Relaxed structures from a DFT study of WF6 adsorbed on α-quartz SiO2(0001) with 9.7 geminal silanols per nm²

They can include metastable forms and reference structures, such as a clean host or a free molecule. Learned potentials proposed many of the starting structures, and made any amorphous part.

A slab (F6H28O84Si35W), relaxed in r2SCAN+rVV10 with the first 56 atoms held:
154
Lattice="12.8783 0 0 -6.4392 11.153 0 0 0 30" pbc="T T F"
O 4.898 0.035 5
H 0.004 0.703 5.009
O 0.299 1.628 5
H 8.283 2.296 5.009
O 8.578 3.221 5
H 3.683 3.89 5.009
O 3.978 4.815 5
H -0.916 5.483 5.009
O -0.621 6.408 5
H 7.363 7.076 5.009
O 7.658 8.001 5
H 2.764 8.669 5.009
O 3.058 9.595 5
H -1.836 10.263 5.009
H 6.634 0.006 5.192
H 2.035 1.599 5.192
H 10.314 3.192 5.192
H 5.714 4.786 5.192
H 1.115 6.379 5.192
H -3.485 7.972 5.192
H 4.794 9.565 5.192
O 7.541 0.274 5.441
O 2.942 1.867 5.441
O -1.658 3.46 5.441
O 6.621 5.053 5.441
O 2.022 6.647 5.441
O -2.578 8.24 5.441
O 5.701 9.833 5.441
Si 4.106 0.968 6.098
Si -0.493 2.562 6.098
Si 7.786 4.155 6.098
Si 3.187 5.748 6.098
Si -1.413 7.341 6.098
Si 6.866 8.935 6.098
Si 2.267 10.528 6.098
O 9.677 0.513 6.697
O 5.077 2.107 6.697
O 0.478 3.7 6.697
O 8.757 5.293 6.697
O 4.157 6.887 6.697
O -0.442 8.48 6.697
O -5.042 10.073 6.697
O -0.869 1.538 7.291
O 7.41 3.131 7.291
O 2.81 4.724 7.291
O -1.789 6.317 7.291
O 6.49 7.911 7.291
O 1.891 9.504 7.291
O -2.709 11.097 7.291
Si 10.744 0.739 7.89
Si 6.144 2.333 7.89
Si 1.545 3.926 7.89
Si -3.054 5.519 7.89
Si 5.224 7.113 7.89
Si 0.625 8.706 7.89
Si -3.974 10.299 7.89
O 6.625 0.914 8.479
O 2.016 2.505 8.482
O 10.296 4.099 8.486
O 5.696 5.693 8.486
O 1.097 7.286 8.485
O -3.503 8.879 8.486
O 4.776 10.473 8.487
O 10.066 1.575 9.095
O 5.466 3.167 9.096
O 0.866 4.761 9.096
O 9.146 6.354 9.095
O 4.544 7.947 9.095
O -0.051 9.542 9.095
O -4.652 11.134 9.096
Si 1.748 1.476 9.698
Si 10.027 3.068 9.701
Si 5.427 4.662 9.7
Si 0.827 6.255 9.7
Si -3.773 7.848 9.7
Si 4.504 9.441 9.7
Si -0.088 11.038 9.694
O 4.896 0.102 10.358
O 0.297 1.684 10.377
O 8.576 3.276 10.38
O 3.976 4.87 10.377
O -0.624 6.466 10.379
O 7.652 8.054 10.376
O 3.052 9.649 10.377
O 7.489 0.121 10.818
O 2.892 1.721 10.814
O -1.708 3.306 10.819
O 6.57 4.898 10.819
O 1.97 6.492 10.818
O -2.631 8.086 10.82
O 5.646 9.675 10.821
Si 4.189 1.034 11.475
Si -0.41 2.625 11.486
Si 7.867 4.218 11.488
Si 3.268 5.812 11.485
Si -1.332 7.407 11.488
Si 6.944 8.993 11.487
Si 2.347 10.592 11.487
O 9.858 0.532 11.99
O 5.257 2.124 11.994
O 0.659 3.72 11.992
O 8.936 5.313 11.994
O 4.337 6.908 11.99
O -0.266 8.505 11.994
O -4.868 10.088 11.993
O 3.739 0.186 12.77
O -0.86 1.797 12.8
O 7.415 3.391 12.801
O 2.819 4.986 12.8
O -1.781 6.578 12.8
O 6.497 8.165 12.801
O 1.895 9.768 12.801
Si 10.768 0.891 13.284
Si 6.165 2.485 13.288
Si 1.571 4.079 13.285
Si -3.031 5.672 13.286
Si 5.245 7.263 13.286
Si 0.645 8.862 13.288
Si -3.946 10.448 13.278
O 6.91 1.239 14.003
O 2.316 2.829 13.993
O -2.29 4.423 13.998
O 5.983 6.013 14
O 1.389 7.611 13.996
O -3.208 9.204 14.003
O 5.071 10.796 13.997
H 6.492 0.378 14.203
H 1.904 1.963 14.184
H 10.179 3.554 14.185
H 5.574 5.144 14.186
H 0.98 6.744 14.187
H -3.617 8.336 14.195
H 4.662 9.927 14.186
H 0.616 0.005 14.276
O 1.571 0.197 14.289
H 8.889 1.593 14.284
O 9.843 1.79 14.291
H 4.285 3.186 14.276
O 5.239 3.386 14.292
H -0.306 4.777 14.291
O 0.647 4.974 14.295
H 7.971 6.376 14.29
O 8.925 6.572 14.295
H 3.368 7.97 14.285
O 4.322 8.165 14.291
H -1.234 9.573 14.28
O -0.278 9.755 14.301
F 4.212 0.704 15.554
F 2.206 1.684 16.907
F -3.7 10.292 17.033
W 3.688 0.683 17.326
F 4.644 2.226 17.606
F -1.262 10.84 17.734
F 3.189 0.667 19.093

A slab (F6H28O84Si35W), relaxed in r2SCAN+rVV10 with the first 56 atoms held:
154
Lattice="12.8783 0 0 -6.4392 11.153 0 0 0 30" pbc="T T F"
O 4.898 0.035 5
H 0.004 0.703 5.009
O 0.299 1.628 5
H 8.283 2.296 5.009
O 8.578 3.221 5
H 3.683 3.89 5.009
O 3.978 4.815 5
H -0.916 5.483 5.009
O -0.621 6.408 5
H 7.363 7.076 5.009
O 7.658 8.001 5
H 2.764 8.669 5.009
O 3.058 9.595 5
H -1.836 10.263 5.009
H 6.634 0.006 5.192
H 2.035 1.599 5.192
H 10.314 3.192 5.192
H 5.714 4.786 5.192
H 1.115 6.379 5.192
H -3.485 7.972 5.192
H 4.794 9.565 5.192
O 7.541 0.274 5.441
O 2.942 1.867 5.441
O -1.658 3.46 5.441
O 6.621 5.053 5.441
O 2.022 6.647 5.441
O -2.578 8.24 5.441
O 5.701 9.833 5.441
Si 4.106 0.968 6.098
Si -0.493 2.562 6.098
Si 7.786 4.155 6.098
Si 3.187 5.748 6.098
Si -1.413 7.341 6.098
Si 6.866 8.935 6.098
Si 2.267 10.528 6.098
O 9.677 0.513 6.697
O 5.077 2.107 6.697
O 0.478 3.7 6.697
O 8.757 5.293 6.697
O 4.157 6.887 6.697
O -0.442 8.48 6.697
O -5.042 10.073 6.697
O -0.869 1.538 7.291
O 7.41 3.131 7.291
O 2.81 4.724 7.291
O -1.789 6.317 7.291
O 6.49 7.911 7.291
O 1.891 9.504 7.291
O -2.709 11.097 7.291
Si 10.744 0.739 7.89
Si 6.144 2.333 7.89
Si 1.545 3.926 7.89
Si -3.054 5.519 7.89
Si 5.224 7.113 7.89
Si 0.625 8.706 7.89
Si -3.974 10.299 7.89
O 6.591 0.911 8.501
O 2.025 2.505 8.477
O 10.296 4.099 8.486
O 5.709 5.698 8.486
O 1.102 7.284 8.473
O -3.494 8.882 8.487
O 4.777 10.47 8.48
O 10.068 1.573 9.097
O 5.466 3.172 9.093
O 0.872 4.761 9.098
O 9.144 6.354 9.094
O 4.537 7.944 9.092
O -0.051 9.539 9.1
O -4.651 11.135 9.096
Si 1.756 1.48 9.695
Si 10.027 3.067 9.7
Si 5.431 4.665 9.697
Si 0.833 6.259 9.693
Si -3.765 7.847 9.698
Si 4.496 9.439 9.691
Si -0.102 11.03 9.717
O 4.893 0.061 10.425
O 0.307 1.703 10.37
O 8.573 3.27 10.372
O 3.977 4.882 10.363
O -0.619 6.472 10.362
O 7.659 8.065 10.367
O 3.044 9.652 10.363
O 7.491 0.125 10.823
O 2.903 1.717 10.808
O -1.709 3.306 10.82
O 6.568 4.89 10.825
O 1.977 6.509 10.808
O -2.627 8.074 10.823
O 5.635 9.67 10.814
Si 4.168 1.017 11.515
Si -0.401 2.639 11.482
Si 7.863 4.201 11.489
Si 3.274 5.826 11.471
Si -1.327 7.393 11.489
Si 6.935 8.993 11.473
Si 2.351 10.594 11.482
O 9.872 0.528 11.981
O 5.24 2.095 12.039
O 0.654 3.748 11.988
O 8.931 5.293 11.999
O 4.347 6.912 11.987
O -0.261 8.485 12.006
O -4.895 10.115 11.982
O 3.657 0.212 12.826
O -0.836 1.791 12.787
O 7.419 3.36 12.794
O 2.821 4.989 12.777
O -1.759 6.52 12.778
O 6.515 8.157 12.789
O 1.908 9.759 12.792
Si 10.811 0.86 13.263
Si 6.175 2.464 13.313
Si 1.564 4.111 13.281
Si -3.006 5.621 13.278
Si 5.266 7.25 13.282
Si 0.662 8.854 13.289
Si -3.913 10.305 13.253
O -3.067 9.035 13.761
O 5.158 10.738 13.891
O 6.923 1.222 14.026
O 2.293 2.847 13.991
O -2.256 4.361 13.962
O 6.009 5.996 13.978
O 1.413 7.607 13.997
H -3.483 8.222 14.12
H 6.51 0.36 14.235
H 10.212 3.506 14.196
H 5.599 5.133 14.188
H 0.992 6.752 14.213
H 4.732 9.898 14.162
H -5.929 10.818 14.243
H 8.943 1.513 14.321
O 9.898 1.701 14.325
H 4.313 3.19 14.321
O 5.266 3.383 14.316
H -0.315 4.789 14.286
O 0.64 4.984 14.306
H 8.023 6.344 14.329
O 8.982 6.511 14.322
H 3.401 7.964 14.305
O 4.356 8.152 14.299
H -1.206 9.553 14.297
O -0.253 9.753 14.302
O -4.961 10.82 14.456
H 1.847 2.38 14.714
F 3.483 0.115 15.751
F 1.258 1.557 16.123
F -4.139 9.24 16.329
F 6.496 10.663 16.472
W -4.571 11.005 16.677
F 2.787 0.94 17.855
F -4.953 10.271 18.327

A slab (F6H28O84Si35W), relaxed in r2SCAN+rVV10 with the first 56 atoms held:
154
Lattice="12.8783 0 0 -6.4392 11.153 0 0 0 30" pbc="T T F"
O 4.898 0.035 5
H 0.004 0.703 5.009
O 0.299 1.628 5
H 8.283 2.296 5.009
O 8.578 3.221 5
H 3.683 3.89 5.009
O 3.978 4.815 5
H -0.916 5.483 5.009
O -0.621 6.408 5
H 7.363 7.076 5.009
O 7.658 8.001 5
H 2.764 8.669 5.009
O 3.058 9.595 5
H -1.836 10.263 5.009
H 6.634 0.006 5.192
H 2.035 1.599 5.192
H 10.314 3.192 5.192
H 5.714 4.786 5.192
H 1.115 6.379 5.192
H -3.485 7.972 5.192
H 4.794 9.565 5.192
O 7.541 0.274 5.441
O 2.942 1.867 5.441
O -1.658 3.46 5.441
O 6.621 5.053 5.441
O 2.022 6.647 5.441
O -2.578 8.24 5.441
O 5.701 9.833 5.441
Si 4.106 0.968 6.098
Si -0.493 2.562 6.098
Si 7.786 4.155 6.098
Si 3.187 5.748 6.098
Si -1.413 7.341 6.098
Si 6.866 8.935 6.098
Si 2.267 10.528 6.098
O 9.677 0.513 6.697
O 5.077 2.107 6.697
O 0.478 3.7 6.697
O 8.757 5.293 6.697
O 4.157 6.887 6.697
O -0.442 8.48 6.697
O -5.042 10.073 6.697
O -0.869 1.538 7.291
O 7.41 3.131 7.291
O 2.81 4.724 7.291
O -1.789 6.317 7.291
O 6.49 7.911 7.291
O 1.891 9.504 7.291
O -2.709 11.097 7.291
Si 10.744 0.739 7.89
Si 6.144 2.333 7.89
Si 1.545 3.926 7.89
Si -3.054 5.519 7.89
Si 5.224 7.113 7.89
Si 0.625 8.706 7.89
Si -3.974 10.299 7.89
O 6.626 0.914 8.479
O 2.015 2.504 8.481
O 10.297 4.1 8.487
O 5.696 5.692 8.485
O 1.097 7.286 8.487
O -3.503 8.879 8.486
O 4.776 10.473 8.488
O 10.066 1.575 9.095
O 5.466 3.166 9.097
O 0.866 4.76 9.096
O 9.145 6.354 9.095
O 4.543 7.947 9.094
O -0.053 9.542 9.094
O -4.651 11.134 9.096
Si 1.746 1.476 9.697
Si 10.028 3.068 9.701
Si 5.426 4.661 9.699
Si 0.826 6.254 9.7
Si -3.774 7.848 9.7
Si 4.503 9.44 9.701
Si -0.089 11.038 9.693
O 4.895 0.103 10.356
O 0.295 1.681 10.375
O 8.576 3.277 10.378
O 3.974 4.868 10.375
O -0.626 6.463 10.375
O 7.652 8.054 10.376
O 3.051 9.648 10.376
O 7.487 0.119 10.819
O 2.89 1.722 10.813
O -1.707 3.305 10.82
O 6.57 4.899 10.818
O 1.968 6.488 10.821
O -2.632 8.085 10.82
O 5.644 9.673 10.822
Si 4.188 1.035 11.473
Si -0.411 2.621 11.487
Si 7.867 4.218 11.486
Si 3.266 5.807 11.486
Si -1.333 7.404 11.485
Si 6.942 8.991 11.488
Si 2.345 10.59 11.486
O 9.856 0.53 11.99
O 5.254 2.126 11.993
O 0.662 3.711 11.995
O 8.935 5.314 11.992
O 4.335 6.903 11.99
O -0.264 8.499 11.989
O -4.871 10.086 11.996
O 3.737 0.185 12.766
O -0.862 1.792 12.799
O 7.415 3.391 12.799
O 2.82 4.979 12.8
O -1.782 6.576 12.799
O 6.495 8.16 12.8
O 1.894 9.764 12.801
Si 10.767 0.887 13.284
Si 6.169 2.48 13.285
Si 1.572 4.072 13.289
Si -3.031 5.671 13.285
Si 5.244 7.257 13.286
Si 0.646 8.855 13.285
Si -3.948 10.448 13.279
O 6.919 1.229 13.987
O 2.314 2.827 14.009
O -2.292 4.42 13.996
O 5.982 6.007 13.999
O 1.387 7.607 13.997
O -3.207 9.204 14.003
O 5.068 10.79 13.995
H 6.503 0.365 14.177
H 1.911 1.954 14.188
H 10.178 3.552 14.184
H 5.574 5.139 14.19
H 0.979 6.738 14.186
H -3.613 8.335 14.193
H 4.659 9.922 14.185
H 0.618 0.005 14.28
O 1.572 0.197 14.291
H 8.89 1.588 14.287
O 9.843 1.786 14.292
H 4.298 3.167 14.305
O 5.25 3.373 14.303
H -0.307 4.778 14.287
O 0.647 4.974 14.293
H 7.971 6.374 14.288
O 8.924 6.57 14.293
H 3.366 7.963 14.285
O 4.321 8.157 14.293
H -1.24 9.555 14.269
O -0.284 9.748 14.294
F 4.293 0.704 15.502
F -1.961 9.693 16.931
F 6.349 0.345 17.045
W 4.529 0.339 17.298
F 2.708 0.34 17.531
F 4.57 2.144 17.64
F -1.668 11.136 19.082
